Relaxed surfaces of Hf9GeTe17 (P3m1)

Miller indices refer to the conventional cell with roughly a = 11.9 Å, c = 6.9 Å. A slab's termination, or an adsorbate's site, needn't be the most stable one. Unless it was free, the lattice is the bulk crystal's, which may come from another functional.

A (0001) slab (1 Ge, 9 Hf and 17 Te atoms), relaxed in r2SCAN with the first 9 atoms held:
27
Lattice="11.9227 0 0 -5.9614 10.3254 0 0 0 18.5627" pbc="T T F"
Hf -1.992 5.734 9.248
Hf 1.992 5.734 9.248
Hf 0 9.184 9.248
Hf 0 2.215 9.264
Hf 3.965 2.289 9.283
Hf 7.958 2.289 9.283
Hf 5.961 5.747 9.283
Hf -4.043 9.218 9.264
Hf 4.043 9.218 9.264
Te 3.943 0.011 7.516
Te 7.98 0.011 7.516
Te 1.981 3.41 7.516
Te 5.961 3.442 7.541
Te 9.942 3.41 7.516
Te 0 6.884 7.499
Te 3.999 6.905 7.516
Te 7.924 6.905 7.516
Ge 0 0 7.804
Te 5.961 1.132 11.024
Te 0 4.58 10.997
Te 3.961 4.597 11.024
Te 7.962 4.597 11.024
Te -1.995 8.035 10.997
Te 1.995 8.035 10.997
Te 2.009 1.16 11.062
Te 9.914 1.16 11.062
Te 5.961 8.005 11.062

A (0001) slab with CO2H added as an adsorbate (1 C, 1 Ge, 1 H, 9 Hf, 2 O and 17 Te atoms), relaxed in r2SCAN with the first 18 atoms held:
31
Lattice="11.9227 0 0 -5.9614 10.3254 0 0 0 18.5627" pbc="T T F"
Te 5.961 1.132 6.289
Te 2.009 1.16 6.251
Te 9.914 1.16 6.251
Te 0 4.58 6.316
Te 3.961 4.597 6.289
Te 7.962 4.597 6.289
Te -1.995 8.035 6.316
Te 1.995 8.035 6.316
Te 5.961 8.005 6.251
Hf 0 2.215 8.049
Hf 3.965 2.289 8.029
Hf 7.958 2.289 8.029
Hf 5.961 5.747 8.029
Hf -4.043 9.218 8.049
Hf 4.043 9.218 8.049
Hf -1.992 5.734 8.065
Hf 1.992 5.734 8.065
Hf 0 9.184 8.065
Ge 0.008 0.005 9.576
Te 3.937 0.009 9.794
Te 7.992 0.008 9.794
Te 1.976 3.405 9.794
Te 5.961 3.442 9.768
Te 9.946 3.408 9.795
Te 0.001 6.884 9.813
Te 4.004 6.919 9.794
Te 7.924 6.91 9.795
C 5.896 10.246 11.569
O 0.95 0.605 12.14
O 5.06 9.66 12.203
H 0.846 0.51 13.102

A (0001) slab with CO2H added as an adsorbate (1 C, 1 Ge, 1 H, 9 Hf, 2 O and 17 Te atoms), relaxed in r2SCAN with the first 18 atoms held:
31
Lattice="11.9227 0 0 -5.9614 10.3254 0 0 0 18.5627" pbc="T T F"
Te 5.961 1.132 6.289
Te 2.009 1.16 6.251
Te 9.914 1.16 6.251
Te 0 4.58 6.316
Te 3.961 4.597 6.289
Te 7.962 4.597 6.289
Te -1.995 8.035 6.316
Te 1.995 8.035 6.316
Te 5.961 8.005 6.251
Hf 0 2.215 8.049
Hf 3.965 2.289 8.029
Hf 7.958 2.289 8.029
Hf 5.961 5.747 8.029
Hf -4.043 9.218 8.049
Hf 4.043 9.218 8.049
Hf -1.992 5.734 8.065
Hf 1.992 5.734 8.065
Hf 0 9.184 8.065
Ge 0.026 0.017 9.591
Te 3.945 0.013 9.784
Te 8.001 0.009 9.796
Te 1.984 3.41 9.784
Te 5.964 3.444 9.767
Te 9.952 3.399 9.799
Te -0.001 6.883 9.812
Te 4.008 6.926 9.796
Te 7.919 6.921 9.799
O 5.621 10.126 11.399
O 1.535 0.877 12.045
C 0.512 0.285 12.285
H 0.163 0.075 13.308
